Relaxed structures from a DFT study of an adlayer of NiCp on Ni/Si-terminated NiSi(111)

They can include metastable forms and reference structures, such as a clean host or a free molecule. Learned potentials proposed many of the starting structures, and made any amorphous part.

A slab (C10H10Ni58Si64), relaxed in rev-vdW-DF2 with the first 68 atoms held:
142
Lattice="12.7812 0 0 -2.3901 12.0786 0 0 0 27.5" pbc="T T F"
Si 12.391 1.375 6
Si 5.402 4.395 6
Si 11.195 7.415 6
Si 4.207 10.434 6
Ni 7.761 0.351 6.214
Ni 0.773 3.371 6.214
Ni 6.566 6.391 6.214
Ni -0.422 9.41 6.214
Si 2.795 2.331 6.349
Si 8.588 5.351 6.349
Si 1.6 8.37 6.349
Si 7.393 11.39 6.349
Si 8.068 2.721 6.425
Si 1.08 5.741 6.425
Si 6.873 8.76 6.425
Si -0.115 11.78 6.425
Ni 10.09 1.681 6.56
Ni 3.102 4.701 6.56
Ni 8.895 7.721 6.56
Ni 1.907 10.74 6.56
Si 5.46 0.657 6.774
Si 11.253 3.677 6.774
Si 4.265 6.697 6.774
Si 10.058 9.716 6.774
Ni 4.741 2.824 7.511
Ni 10.534 5.844 7.511
Ni 3.546 8.863 7.511
Ni 9.339 11.883 7.511
Ni 1.213 1.257 7.78
Ni 7.007 4.277 7.78
Ni 0.018 7.296 7.78
Ni 5.811 10.316 7.78
Si 7.483 0.404 8.517
Si 0.494 3.424 8.517
Si 6.288 6.443 8.517
Si -0.701 9.463 8.517
Ni 8.646 2.4 8.731
Ni 1.658 5.42 8.731
Ni 7.451 8.439 8.731
Ni 0.463 11.459 8.731
Si 10.668 1.36 8.866
Si 3.16 1.75 8.942
Si 3.68 4.379 8.866
Si 8.953 4.77 8.942
Si 9.473 7.399 8.866
Si 1.965 7.789 8.942
Si 2.485 10.419 8.866
Si 7.758 10.809 8.942
Ni 5.182 0.71 9.077
Ni 10.975 3.73 9.077
Ni 3.987 6.749 9.077
Ni 9.78 9.769 9.077
Si 6.345 2.706 9.291
Si -0.643 5.725 9.291
Si 5.15 8.745 9.291
Si -1.838 11.765 9.291
Ni -0.167 1.853 10.028
Ni 5.627 4.873 10.028
Ni -1.362 7.892 10.028
Ni 4.432 10.912 10.028
Ni 9.087 0.286 10.296
Ni 2.099 3.305 10.296
Ni 7.892 6.325 10.296
Ni 0.903 9.345 10.296
Si 8.368 2.453 11.033
Si 1.38 5.472 11.033
Si 7.173 8.492 11.033
Si 0.185 11.512 11.033
Ni 3.734 1.416 11.207
Ni 8.319 10.469 11.219
Ni 9.525 4.455 11.271
Ni 2.522 7.471 11.288
Si 5.74 0.357 11.414
Si 11.525 3.388 11.411
Si 4.53 6.403 11.415
Si 10.333 9.409 11.42
Si 11.03 0.749 11.457
Si 4.044 3.766 11.469
Si 9.823 6.804 11.529
Si 2.834 9.828 11.513
Ni 6.064 2.742 11.583
Ni -0.93 5.765 11.573
Ni 4.855 8.777 11.56
Ni -2.127 11.791 11.572
Si 1.456 1.714 11.792
Si 7.234 4.745 11.787
Si 0.219 7.782 11.778
Si 6.032 10.791 11.784
Ni 7.669 0.896 12.539
Ni -0.507 9.966 12.535
Ni 0.679 3.908 12.562
Ni 6.479 6.938 12.555
Ni 9.909 2.289 12.778
Ni 2.917 5.297 12.789
Ni 8.75 8.368 12.893
Ni 1.761 11.4 12.875
Si 3.407 1.387 13.611
Si 8.018 10.454 13.624
Ni 11.501 0.475 13.702
Ni 4.504 3.493 13.72
Si 9.214 4.357 13.694
Si 2.232 7.386 13.707
Ni 10.338 6.491 13.777
Ni 3.357 9.514 13.754
Si -0.359 5.5 13.882
Si 5.43 8.522 13.865
Ni 1.05 1.624 13.982
Si 6.437 2.364 13.966
Si 11.858 2.8 13.973
Ni 6.854 4.639 13.987
Si 4.87 5.817 13.977
Ni -0.112 7.737 13.981
Si 10.702 8.907 14.049
Ni 5.674 10.762 13.977
Si -1.745 11.42 13.956
Si 3.712 11.929 14.033
Si 9.292 0.573 14.247
Si 1.095 9.633 14.22
Si 2.284 3.542 14.284
Si 8.059 6.568 14.258
Ni 10.945 4.436 15.297
Ni 3.962 7.46 15.295
H 8.514 4.131 16.829
H 10.342 2.134 16.872
C 9.59 4.25 16.938
H 3.208 5.249 16.93
H 1.551 7.399 16.872
C 10.551 3.199 16.958
C 3.504 6.295 16.992
C 2.634 7.422 16.965
H 3.063 9.629 17.049
H 0.016 3.258 17.131
C 11.852 3.795 17.096
C 10.291 5.494 17.069
H 5.75 6.176 17.117
H 9.84 6.484 17.078
C 4.851 6.787 17.087
C 4.799 8.213 17.142
C 3.434 8.608 17.055
C 11.681 5.209 17.183
H 5.655 8.882 17.202
H -0.305 5.943 17.28

A slab (C10H10Ni58Si64), relaxed in rev-vdW-DF2 with the first 68 atoms held:
142
Lattice="12.7812 0 0 -2.3901 12.0786 0 0 0 27.5" pbc="T T F"
Si 12.391 1.375 6
Si 5.402 4.395 6
Si 11.195 7.415 6
Si 4.207 10.434 6
Ni 7.761 0.351 6.214
Ni 0.773 3.371 6.214
Ni 6.566 6.391 6.214
Ni -0.422 9.41 6.214
Si 2.795 2.331 6.349
Si 8.588 5.351 6.349
Si 1.6 8.37 6.349
Si 7.393 11.39 6.349
Si 8.068 2.721 6.425
Si 1.08 5.741 6.425
Si 6.873 8.76 6.425
Si -0.115 11.78 6.425
Ni 10.09 1.681 6.56
Ni 3.102 4.701 6.56
Ni 8.895 7.721 6.56
Ni 1.907 10.74 6.56
Si 5.46 0.657 6.774
Si 11.253 3.677 6.774
Si 4.265 6.697 6.774
Si 10.058 9.716 6.774
Ni 4.741 2.824 7.511
Ni 10.534 5.844 7.511
Ni 3.546 8.863 7.511
Ni 9.339 11.883 7.511
Ni 1.213 1.257 7.78
Ni 7.007 4.277 7.78
Ni 0.018 7.296 7.78
Ni 5.811 10.316 7.78
Si 7.483 0.404 8.517
Si 0.494 3.424 8.517
Si 6.288 6.443 8.517
Si -0.701 9.463 8.517
Ni 8.646 2.4 8.731
Ni 1.658 5.42 8.731
Ni 7.451 8.439 8.731
Ni 0.463 11.459 8.731
Si 10.668 1.36 8.866
Si 3.16 1.75 8.942
Si 3.68 4.379 8.866
Si 8.953 4.77 8.942
Si 9.473 7.399 8.866
Si 1.965 7.789 8.942
Si 2.485 10.419 8.866
Si 7.758 10.809 8.942
Ni 5.182 0.71 9.077
Ni 10.975 3.73 9.077
Ni 3.987 6.749 9.077
Ni 9.78 9.769 9.077
Si 6.345 2.706 9.291
Si -0.643 5.725 9.291
Si 5.15 8.745 9.291
Si -1.838 11.765 9.291
Ni -0.167 1.853 10.028
Ni 5.627 4.873 10.028
Ni -1.362 7.892 10.028
Ni 4.432 10.912 10.028
Ni 9.087 0.286 10.296
Ni 2.099 3.305 10.296
Ni 7.892 6.325 10.296
Ni 0.903 9.345 10.296
Si 8.368 2.453 11.033
Si 1.38 5.472 11.033
Si 7.173 8.492 11.033
Si 0.185 11.512 11.033
Ni 9.515 4.441 11.218
Ni 8.319 10.48 11.218
Ni 3.729 1.424 11.276
Ni 2.533 7.464 11.279
Si 5.734 0.358 11.422
Si 11.519 3.378 11.407
Si 4.538 6.397 11.421
Si 10.324 9.416 11.408
Si 11.007 0.775 11.508
Si 4.052 3.759 11.476
Si 9.811 6.814 11.509
Si 2.857 9.799 11.474
Ni 6.063 2.732 11.566
Ni -0.94 5.763 11.578
Ni 4.867 8.771 11.564
Ni -2.135 11.802 11.578
Si 1.427 1.717 11.786
Si 7.239 4.756 11.781
Si 0.233 7.756 11.788
Si 6.043 10.796 11.782
Ni 0.682 3.891 12.498
Ni -0.513 9.93 12.497
Ni 7.67 0.918 12.582
Ni 6.476 6.955 12.581
Ni 2.913 5.27 12.792
Ni 1.719 11.31 12.791
Ni 9.945 2.365 12.876
Ni 8.75 8.404 12.878
Si 9.203 4.44 13.619
Si 8.007 10.48 13.62
Ni 11.512 0.491 13.74
Si 3.416 1.299 13.708
Ni 4.525 3.448 13.739
Ni 10.317 6.53 13.741
Si 2.226 7.336 13.719
Ni 3.333 9.487 13.737
Si 6.607 2.496 13.886
Si 5.418 8.54 13.879
Ni 1.07 1.585 13.987
Si 11.929 2.856 14.035
Ni 6.852 4.737 13.97
Si -0.546 5.349 13.954
Si 4.843 5.815 13.975
Ni -0.122 7.624 13.99
Si 10.735 8.895 14.036
Ni 5.657 10.78 13.972
Si -1.741 11.389 13.952
Si 3.648 11.855 13.979
Si 2.253 3.525 14.206
Si 1.062 9.564 14.202
Si 9.294 0.582 14.289
Si 8.099 6.619 14.291
Ni 5.134 1.416 15.303
Ni 3.954 7.461 15.304
H 2.697 1.331 16.861
H 2.622 5.506 16.91
H 1.935 11.258 16.874
C 4.641 0.217 16.967
C 3.78 1.351 16.96
H 5.347 5.657 17.026
C 3.219 6.413 16.991
C 4.651 6.493 17.035
C 2.711 7.743 17.032
H 1.661 8.024 16.98
H 6.892 0.081 17.114
C 5.992 0.693 17.09
C 4.591 2.524 17.088
H 4.224 3.546 17.108
C 5.016 7.874 17.132
C 3.819 8.642 17.126
C 5.953 2.118 17.18
H 6.031 8.261 17.186
H 3.762 9.727 17.159
H 6.815 2.774 17.268

A slab (C10H10Ni58Si64), relaxed in rev-vdW-DF2 with the first 68 atoms held:
142
Lattice="12.7812 0 0 -2.3901 12.0786 0 0 0 27.5" pbc="T T F"
Si 12.391 1.375 6
Si 5.402 4.395 6
Si 11.195 7.415 6
Si 4.207 10.434 6
Ni 7.761 0.351 6.214
Ni 0.773 3.371 6.214
Ni 6.566 6.391 6.214
Ni -0.422 9.41 6.214
Si 2.795 2.331 6.349
Si 8.588 5.351 6.349
Si 1.6 8.37 6.349
Si 7.393 11.39 6.349
Si 8.068 2.721 6.425
Si 1.08 5.741 6.425
Si 6.873 8.76 6.425
Si -0.115 11.78 6.425
Ni 10.09 1.681 6.56
Ni 3.102 4.701 6.56
Ni 8.895 7.721 6.56
Ni 1.907 10.74 6.56
Si 5.46 0.657 6.774
Si 11.253 3.677 6.774
Si 4.265 6.697 6.774
Si 10.058 9.716 6.774
Ni 4.741 2.824 7.511
Ni 10.534 5.844 7.511
Ni 3.546 8.863 7.511
Ni 9.339 11.883 7.511
Ni 1.213 1.257 7.78
Ni 7.007 4.277 7.78
Ni 0.018 7.296 7.78
Ni 5.811 10.316 7.78
Si 7.483 0.404 8.517
Si 0.494 3.424 8.517
Si 6.288 6.443 8.517
Si -0.701 9.463 8.517
Ni 8.646 2.4 8.731
Ni 1.658 5.42 8.731
Ni 7.451 8.439 8.731
Ni 0.463 11.459 8.731
Si 10.668 1.36 8.866
Si 3.16 1.75 8.942
Si 3.68 4.379 8.866
Si 8.953 4.77 8.942
Si 9.473 7.399 8.866
Si 1.965 7.789 8.942
Si 2.485 10.419 8.866
Si 7.758 10.809 8.942
Ni 5.182 0.71 9.077
Ni 10.975 3.73 9.077
Ni 3.987 6.749 9.077
Ni 9.78 9.769 9.077
Si 6.345 2.706 9.291
Si -0.643 5.725 9.291
Si 5.15 8.745 9.291
Si -1.838 11.765 9.291
Ni -0.167 1.853 10.028
Ni 5.627 4.873 10.028
Ni -1.362 7.892 10.028
Ni 4.432 10.912 10.028
Ni 9.087 0.286 10.296
Ni 2.099 3.305 10.296
Ni 7.892 6.325 10.296
Ni 0.903 9.345 10.296
Si 8.368 2.453 11.033
Si 1.38 5.472 11.033
Si 7.173 8.492 11.033
Si 0.185 11.512 11.033
Ni 9.514 4.43 11.219
Ni 2.539 7.455 11.207
Ni 3.716 1.432 11.288
Ni 8.33 10.495 11.271
Si 5.725 0.364 11.414
Si 11.528 3.37 11.42
Si 4.545 6.396 11.414
Si 10.33 9.427 11.411
Si 11.019 0.765 11.527
Si 4.029 3.789 11.513
Si 9.835 6.788 11.457
Si 2.849 9.805 11.468
Ni 6.05 2.738 11.561
Ni -0.932 5.752 11.572
Ni 4.869 8.781 11.583
Ni -2.124 11.804 11.572
Si 1.414 1.744 11.779
Si 7.227 4.752 11.784
Si 0.261 7.753 11.792
Si 6.04 10.784 11.787
Ni 0.688 3.927 12.536
Ni 6.475 6.935 12.538
Ni 7.673 0.898 12.554
Ni -0.516 9.947 12.562
Ni 8.714 8.329 12.779
Ni 1.722 11.336 12.789
Ni 9.945 2.328 12.892
Ni 2.956 5.361 12.874
Si 9.213 4.415 13.624
Si 2.211 7.425 13.611
Si 3.425 1.347 13.706
Ni 10.305 6.514 13.701
Ni 3.309 9.531 13.719
Si 8.021 10.395 13.697
Ni 11.533 0.45 13.774
Ni 4.552 3.474 13.755
Si 6.623 2.481 13.867
Si -1.552 11.541 13.881
Ni 1.082 1.699 13.981
Si 11.895 2.867 14.049
Ni 6.869 4.722 13.978
Si -0.551 5.381 13.956
Si 4.907 5.888 14.033
Ni -0.146 7.663 13.982
Si 5.241 8.401 13.966
Si 10.662 8.84 13.971
Ni 5.66 10.675 13.987
Si 3.677 11.853 13.975
Si 2.29 3.595 14.221
Si 8.097 6.614 14.249
Si 9.255 0.525 14.256
Si 1.09 9.58 14.282
Ni 5.154 1.413 15.293
Ni 9.754 10.48 15.297
H 7.404 9.76 16.817
H 2.745 1.442 16.877
H 9.554 8.113 16.877
C 8.443 10.064 16.928
H 1.918 11.304 16.914
C 4.648 0.257 16.985
C 3.828 1.42 16.967
C 9.574 9.198 16.954
H 6.888 0.04 17.102
H 10.691 0.226 17.064
C 6.015 0.689 17.077
C 6.026 2.116 17.141
C 4.679 2.57 17.062
H 4.353 3.607 17.064
H -1.008 9.645 17.149
C 10.75 10.012 17.11
C 8.917 11.409 17.064
H 6.91 2.746 17.204
C 10.335 11.372 17.192
H 0.595 0.159 17.284

A slab (C15H15Ni59Si64), relaxed in rev-vdW-DF2 with the first 68 atoms held:
153
Lattice="12.7812 0 0 -2.3901 12.0786 0 0 0 27.5" pbc="T T F"
Si 12.391 1.375 6
Si 5.402 4.395 6
Si 11.195 7.415 6
Si 4.207 10.434 6
Ni 7.761 0.351 6.214
Ni 0.773 3.371 6.214
Ni 6.566 6.391 6.214
Ni -0.422 9.41 6.214
Si 2.795 2.331 6.349
Si 8.588 5.351 6.349
Si 1.6 8.37 6.349
Si 7.393 11.39 6.349
Si 8.068 2.721 6.425
Si 1.08 5.741 6.425
Si 6.873 8.76 6.425
Si -0.115 11.78 6.425
Ni 10.09 1.681 6.56
Ni 3.102 4.701 6.56
Ni 8.895 7.721 6.56
Ni 1.907 10.74 6.56
Si 5.46 0.657 6.774
Si 11.253 3.677 6.774
Si 4.265 6.697 6.774
Si 10.058 9.716 6.774
Ni 4.741 2.824 7.511
Ni 10.534 5.844 7.511
Ni 3.546 8.863 7.511
Ni 9.339 11.883 7.511
Ni 1.213 1.257 7.78
Ni 7.007 4.277 7.78
Ni 0.018 7.296 7.78
Ni 5.811 10.316 7.78
Si 7.483 0.404 8.517
Si 0.494 3.424 8.517
Si 6.288 6.443 8.517
Si -0.701 9.463 8.517
Ni 8.646 2.4 8.731
Ni 1.658 5.42 8.731
Ni 7.451 8.439 8.731
Ni 0.463 11.459 8.731
Si 10.668 1.36 8.866
Si 3.16 1.75 8.942
Si 3.68 4.379 8.866
Si 8.953 4.77 8.942
Si 9.473 7.399 8.866
Si 1.965 7.789 8.942
Si 2.485 10.419 8.866
Si 7.758 10.809 8.942
Ni 5.182 0.71 9.077
Ni 10.975 3.73 9.077
Ni 3.987 6.749 9.077
Ni 9.78 9.769 9.077
Si 6.345 2.706 9.291
Si -0.643 5.725 9.291
Si 5.15 8.745 9.291
Si -1.838 11.765 9.291
Ni -0.167 1.853 10.028
Ni 5.627 4.873 10.028
Ni -1.362 7.892 10.028
Ni 4.432 10.912 10.028
Ni 9.087 0.286 10.296
Ni 2.099 3.305 10.296
Ni 7.892 6.325 10.296
Ni 0.903 9.345 10.296
Si 8.368 2.453 11.033
Si 1.38 5.472 11.033
Si 7.173 8.492 11.033
Si 0.185 11.512 11.033
Ni 9.518 4.433 11.211
Ni 3.72 1.423 11.282
Ni 2.539 7.466 11.262
Ni 8.322 10.492 11.272
Si 5.729 0.358 11.416
Si 11.525 3.372 11.414
Si 4.54 6.402 11.415
Si 10.322 9.424 11.407
Si 11.012 0.77 11.532
Si 4.047 3.765 11.479
Si 9.832 6.791 11.472
Si 2.854 9.8 11.491
Ni 6.059 2.732 11.563
Ni -0.929 5.759 11.58
Ni 4.873 8.78 11.576
Ni -2.13 11.803 11.568
Si 1.417 1.736 11.779
Si 7.242 4.75 11.784
Si 0.247 7.757 11.788
Si 6.032 10.8 11.778
Ni 0.682 3.913 12.518
Ni -0.52 9.946 12.544
Ni 7.673 0.916 12.569
Ni 6.468 6.948 12.575
Ni 2.922 5.3 12.79
Ni 8.716 8.339 12.793
Ni 1.723 11.32 12.804
Ni 9.95 2.353 12.895
Si 9.204 4.437 13.615
Si 3.424 1.341 13.708
Ni 4.546 3.468 13.737
Ni 10.309 6.527 13.72
Si 2.217 7.371 13.688
Si 8.03 10.438 13.689
Ni 11.549 0.474 13.774
Ni 3.34 9.504 13.758
Si 6.618 2.495 13.881
Si 5.421 8.532 13.901
Si -1.543 11.541 13.874
Ni 1.092 1.697 13.983
Si 11.915 2.88 14.049
Ni 6.86 4.736 13.975
Si -0.546 5.379 13.967
Si 4.858 5.827 13.98
Ni -0.132 7.655 13.988
Si 10.673 8.847 13.978
Ni 5.683 10.77 13.981
Si 3.667 11.858 13.973
Si 2.283 3.601 14.224
Si 9.276 0.594 14.279
Si 8.096 6.623 14.295
Si 1.061 9.591 14.265
Ni 5.145 1.413 15.301
Ni 3.929 7.455 15.305
Ni 9.76 10.489 15.295
H 3.181 5.16 16.817
H 1.464 7.238 16.804
H 7.338 10.286 16.839
C 3.45 6.208 16.941
C 2.543 7.303 16.933
H 9.11 8.231 16.908
H 1.376 11.548 16.878
C 4.379 0.364 16.979
C 5.811 0.408 17.028
C 3.905 1.707 17.033
H 2.864 2.019 16.974
C 9.347 9.291 16.982
C 8.417 10.368 16.951
H 4.094 11.632 17.01
H 11.115 0.517 17.053
C 6.211 1.779 17.141
C 5.035 2.577 17.143
H 5.7 6.162 17.137
C 4.777 6.737 17.105
C 3.299 8.507 17.105
H -1.187 9.293 17.132
H 2.888 9.512 17.134
C 10.664 9.855 17.099
C 9.151 11.595 17.06
H 7.235 2.14 17.199
H 5.005 3.662 17.187
C 4.672 8.155 17.227
C 10.533 11.275 17.166
H -1.433 11.991 17.239
H 5.503 8.844 17.355

A slab (C15H15Ni59Si64), relaxed in rev-vdW-DF2 with the first 68 atoms held:
153
Lattice="12.7812 0 0 -2.3901 12.0786 0 0 0 27.5" pbc="T T F"
Si 12.391 1.375 6
Si 5.402 4.395 6
Si 11.195 7.415 6
Si 4.207 10.434 6
Ni 7.761 0.351 6.214
Ni 0.773 3.371 6.214
Ni 6.566 6.391 6.214
Ni -0.422 9.41 6.214
Si 2.795 2.331 6.349
Si 8.588 5.351 6.349
Si 1.6 8.37 6.349
Si 7.393 11.39 6.349
Si 8.068 2.721 6.425
Si 1.08 5.741 6.425
Si 6.873 8.76 6.425
Si -0.115 11.78 6.425
Ni 10.09 1.681 6.56
Ni 3.102 4.701 6.56
Ni 8.895 7.721 6.56
Ni 1.907 10.74 6.56
Si 5.46 0.657 6.774
Si 11.253 3.677 6.774
Si 4.265 6.697 6.774
Si 10.058 9.716 6.774
Ni 4.741 2.824 7.511
Ni 10.534 5.844 7.511
Ni 3.546 8.863 7.511
Ni 9.339 11.883 7.511
Ni 1.213 1.257 7.78
Ni 7.007 4.277 7.78
Ni 0.018 7.296 7.78
Ni 5.811 10.316 7.78
Si 7.483 0.404 8.517
Si 0.494 3.424 8.517
Si 6.288 6.443 8.517
Si -0.701 9.463 8.517
Ni 8.646 2.4 8.731
Ni 1.658 5.42 8.731
Ni 7.451 8.439 8.731
Ni 0.463 11.459 8.731
Si 10.668 1.36 8.866
Si 3.16 1.75 8.942
Si 3.68 4.379 8.866
Si 8.953 4.77 8.942
Si 9.473 7.399 8.866
Si 1.965 7.789 8.942
Si 2.485 10.419 8.866
Si 7.758 10.809 8.942
Ni 5.182 0.71 9.077
Ni 10.975 3.73 9.077
Ni 3.987 6.749 9.077
Ni 9.78 9.769 9.077
Si 6.345 2.706 9.291
Si -0.643 5.725 9.291
Si 5.15 8.745 9.291
Si -1.838 11.765 9.291
Ni -0.167 1.853 10.028
Ni 5.627 4.873 10.028
Ni -1.362 7.892 10.028
Ni 4.432 10.912 10.028
Ni 9.087 0.286 10.296
Ni 2.099 3.305 10.296
Ni 7.892 6.325 10.296
Ni 0.903 9.345 10.296
Si 8.368 2.453 11.033
Si 1.38 5.472 11.033
Si 7.173 8.492 11.033
Si 0.185 11.512 11.033
Ni 3.726 1.413 11.21
Ni 9.527 4.447 11.265
Ni 2.528 7.472 11.273
Ni 8.318 10.482 11.279
Si 5.733 0.353 11.414
Si 11.528 3.383 11.414
Si 4.53 6.405 11.408
Si 10.327 9.417 11.418
Si 11.034 0.745 11.48
Si 4.04 3.771 11.472
Si 9.842 6.781 11.491
Si 2.829 9.829 11.532
Ni 6.06 2.74 11.581
Ni -0.921 5.76 11.573
Ni 4.858 8.783 11.57
Ni -2.124 11.791 11.564
Si 1.45 1.73 11.782
Si 7.236 4.738 11.79
Si 0.237 7.782 11.778
Si 6.015 10.795 11.779
Ni 7.67 0.893 12.518
Ni 6.469 6.927 12.547
Ni 0.676 3.927 12.573
Ni -0.512 9.977 12.57
Ni 9.909 2.28 12.791
Ni 2.923 5.319 12.793
Ni 8.712 8.302 12.804
Ni 1.767 11.414 12.893
Si 3.412 1.417 13.614
Ni 11.53 0.451 13.739
Ni 4.517 3.507 13.72
Si 9.213 4.351 13.699
Si 2.232 7.421 13.686
Si 8.018 10.402 13.701
Ni 10.333 6.487 13.759
Ni 3.364 9.534 13.777
Si -0.362 5.521 13.89
Si 5.44 8.519 13.878
Si -1.571 11.553 13.884
Ni 1.066 1.715 13.972
Si 6.443 2.359 13.968
Si 11.845 2.808 13.976
Ni 6.861 4.634 13.991
Si 4.883 5.824 13.976
Ni -0.111 7.758 13.98
Si 10.653 8.843 13.981
Ni 5.688 10.755 13.981
Si 3.732 11.94 14.048
Si 9.268 0.583 14.228
Si 2.304 3.599 14.294
Si 8.054 6.572 14.264
Si 1.092 9.661 14.28
Ni 10.941 4.446 15.304
Ni 3.955 7.458 15.294
Ni 9.731 10.476 15.302
H 1.526 7.507 16.848
H 9.869 2.317 16.869
H 8.552 4.668 16.914
H 3.06 5.265 16.886
H 8.63 8.371 16.879
H 7.337 10.748 16.895
C 10.325 3.3 16.973
C 9.628 4.54 16.998
C 3.411 6.291 16.974
C 2.608 7.466 16.956
C 9.093 9.352 16.98
C 8.411 10.601 16.988
H 11.564 0.629 17.134
H -0.242 2.861 17.062
C 11.729 3.587 17.062
C 10.592 5.592 17.125
H 5.645 6.042 17.113
C 4.782 6.704 17.084
C 3.474 8.604 17.075
H -1.481 8.888 17.083
H 3.161 9.645 17.079
C 10.499 9.625 17.071
C 9.385 11.643 17.109
C -0.896 5.003 17.175
H 10.374 6.655 17.162
C 4.812 8.13 17.167
C -2.109 11.042 17.167
H -1.159 11.565 17.244
H 0.05 5.532 17.261
H 5.704 8.746 17.251

A slab (C15H15Ni59Si64), relaxed in rev-vdW-DF2 with the first 68 atoms held:
153
Lattice="12.7812 0 0 -2.3901 12.0786 0 0 0 27.5" pbc="T T F"
Si 12.391 1.375 6
Si 5.402 4.395 6
Si 11.195 7.415 6
Si 4.207 10.434 6
Ni 7.761 0.351 6.214
Ni 0.773 3.371 6.214
Ni 6.566 6.391 6.214
Ni -0.422 9.41 6.214
Si 2.795 2.331 6.349
Si 8.588 5.351 6.349
Si 1.6 8.37 6.349
Si 7.393 11.39 6.349
Si 8.068 2.721 6.425
Si 1.08 5.741 6.425
Si 6.873 8.76 6.425
Si -0.115 11.78 6.425
Ni 10.09 1.681 6.56
Ni 3.102 4.701 6.56
Ni 8.895 7.721 6.56
Ni 1.907 10.74 6.56
Si 5.46 0.657 6.774
Si 11.253 3.677 6.774
Si 4.265 6.697 6.774
Si 10.058 9.716 6.774
Ni 4.741 2.824 7.511
Ni 10.534 5.844 7.511
Ni 3.546 8.863 7.511
Ni 9.339 11.883 7.511
Ni 1.213 1.257 7.78
Ni 7.007 4.277 7.78
Ni 0.018 7.296 7.78
Ni 5.811 10.316 7.78
Si 7.483 0.404 8.517
Si 0.494 3.424 8.517
Si 6.288 6.443 8.517
Si -0.701 9.463 8.517
Ni 8.646 2.4 8.731
Ni 1.658 5.42 8.731
Ni 7.451 8.439 8.731
Ni 0.463 11.459 8.731
Si 10.668 1.36 8.866
Si 3.16 1.75 8.942
Si 3.68 4.379 8.866
Si 8.953 4.77 8.942
Si 9.473 7.399 8.866
Si 1.965 7.789 8.942
Si 2.485 10.419 8.866
Si 7.758 10.809 8.942
Ni 5.182 0.71 9.077
Ni 10.975 3.73 9.077
Ni 3.987 6.749 9.077
Ni 9.78 9.769 9.077
Si 6.345 2.706 9.291
Si -0.643 5.725 9.291
Si 5.15 8.745 9.291
Si -1.838 11.765 9.291
Ni -0.167 1.853 10.028
Ni 5.627 4.873 10.028
Ni -1.362 7.892 10.028
Ni 4.432 10.912 10.028
Ni 9.087 0.286 10.296
Ni 2.099 3.305 10.296
Ni 7.892 6.325 10.296
Ni 0.903 9.345 10.296
Si 8.368 2.453 11.033
Si 1.38 5.472 11.033
Si 7.173 8.492 11.033
Si 0.185 11.512 11.033
Ni 9.518 4.433 11.211
Ni 3.72 1.423 11.282
Ni 2.539 7.466 11.262
Ni 8.322 10.492 11.272
Si 5.729 0.359 11.416
Si 11.525 3.372 11.415
Si 4.54 6.402 11.415
Si 10.322 9.424 11.407
Si 11.012 0.77 11.532
Si 4.047 3.765 11.479
Si 9.832 6.79 11.472
Si 2.854 9.799 11.49
Ni 6.059 2.732 11.563
Ni -0.929 5.759 11.58
Ni 4.873 8.779 11.576
Ni -2.13 11.803 11.568
Si 1.417 1.736 11.78
Si 7.242 4.75 11.784
Si 0.247 7.757 11.788
Si 6.032 10.8 11.778
Ni 0.682 3.912 12.518
Ni -0.52 9.945 12.544
Ni 7.673 0.915 12.569
Ni 6.468 6.947 12.575
Ni 2.922 5.3 12.79
Ni 8.716 8.339 12.793
Ni 1.723 11.32 12.804
Ni 9.95 2.353 12.895
Si 9.204 4.437 13.615
Si 3.424 1.341 13.708
Ni 4.545 3.468 13.737
Ni 10.308 6.526 13.72
Si 2.216 7.37 13.688
Si 8.031 10.437 13.69
Ni 11.549 0.473 13.774
Ni 3.34 9.503 13.757
Si 6.617 2.495 13.881
Si 5.42 8.531 13.902
Si -1.542 11.541 13.873
Ni 1.093 1.697 13.983
Si 11.915 2.879 14.049
Ni 6.86 4.736 13.976
Si -0.547 5.378 13.966
Si 4.857 5.827 13.98
Ni -0.132 7.654 13.988
Si 10.673 8.846 13.977
Ni 5.683 10.769 13.981
Si 3.667 11.856 13.971
Si 2.283 3.602 14.225
Si 9.277 0.593 14.279
Si 8.096 6.623 14.295
Si 1.061 9.59 14.265
Ni 5.146 1.411 15.301
Ni 3.929 7.456 15.306
Ni 9.762 10.489 15.295
H 3.304 5.125 16.814
H 1.469 7.099 16.789
H 7.346 10.239 16.84
C 3.511 6.186 16.938
C 2.541 7.226 16.923
H 9.157 8.219 16.908
H 1.289 11.601 16.87
C 4.336 0.385 16.974
C 5.768 0.357 17.015
C 3.929 1.75 17.043
H 2.904 2.112 16.993
C 9.373 9.283 16.982
C 8.423 10.342 16.951
H 4.007 11.549 16.988
H 11.079 0.496 17.054
C 6.236 1.707 17.137
C 4.804 6.79 17.114
C 3.227 8.472 17.1
H -1.16 9.328 17.132
H 2.757 9.451 17.125
C 10.68 9.872 17.099
C 9.134 11.583 17.06
H 7.277 2.016 17.192
C 5.101 2.562 17.155
H 5.126 3.647 17.207
H 5.758 6.268 17.151
C 4.617 8.2 17.234
C 10.522 11.289 17.167
H -1.459 12.021 17.239
H 5.405 8.937 17.365
